Relaxed crystal structures

Fe6CoGa (P4/mmm), relaxed in r2SCAN:
{"group": "P4/mmm", "cell": {"a": 4.069, "c": 5.74}, "sites": [["Fe", "1a", 0, 0, 0], ["Fe", "1d", 0.5, 0.5, 0.5], ["Fe", "4i", 0, 0.5, 0.2598], ["Co", "1b", 0, 0, 0.5], ["Ga", "1c", 0.5, 0.5, 0]]}

Fe6RhAl (P4/mmm), relaxed in r2SCAN:
{"group": "P4/mmm", "cell": {"a": 4.128, "c": 5.831}, "sites": [["Fe", "1a", 0, 0, 0], ["Fe", "1d", 0.5, 0.5, 0.5], ["Fe", "4i", 0, 0.5, 0.2524], ["Rh", "1b", 0, 0, 0.5], ["Al", "1c", 0.5, 0.5, 0]]}

CoRu6Al (P4/mmm), relaxed in r2SCAN:
{"group": "P4/mmm", "cell": {"a": 3.703, "c": 7.76}, "sites": [["Ru", "1a", 0, 0, 0], ["Ru", "1d", 0.5, 0.5, 0.5], ["Ru", "4i", 0, 0.5, 0.2577], ["Co", "1b", 0, 0, 0.5], ["Al", "1c", 0.5, 0.5, 0]]}

CoRu6Ga (P4/mmm), relaxed in r2SCAN:
{"group": "P4/mmm", "cell": {"a": 3.704, "c": 7.77}, "sites": [["Ru", "1a", 0, 0, 0], ["Ru", "1d", 0.5, 0.5, 0.5], ["Ru", "4i", 0, 0.5, 0.2586], ["Co", "1b", 0, 0, 0.5], ["Ga", "1c", 0.5, 0.5, 0]]}

CoRu6In (P4/mmm), relaxed in r2SCAN:
{"group": "P4/mmm", "cell": {"a": 3.793, "c": 7.804}, "sites": [["Ru", "1a", 0, 0, 0], ["Ru", "1d", 0.5, 0.5, 0.5], ["Ru", "4i", 0, 0.5, 0.2688], ["Co", "1b", 0, 0, 0.5], ["In", "1c", 0.5, 0.5, 0]]}

Fe6CoIn (P4/mmm), relaxed in r2SCAN:
{"group": "P4/mmm", "cell": {"a": 4.124, "c": 5.98}, "sites": [["Fe", "1a", 0, 0, 0], ["Fe", "1d", 0.5, 0.5, 0.5], ["Fe", "4i", 0, 0.5, 0.2734], ["Co", "1b", 0, 0, 0.5], ["In", "1c", 0.5, 0.5, 0]]}
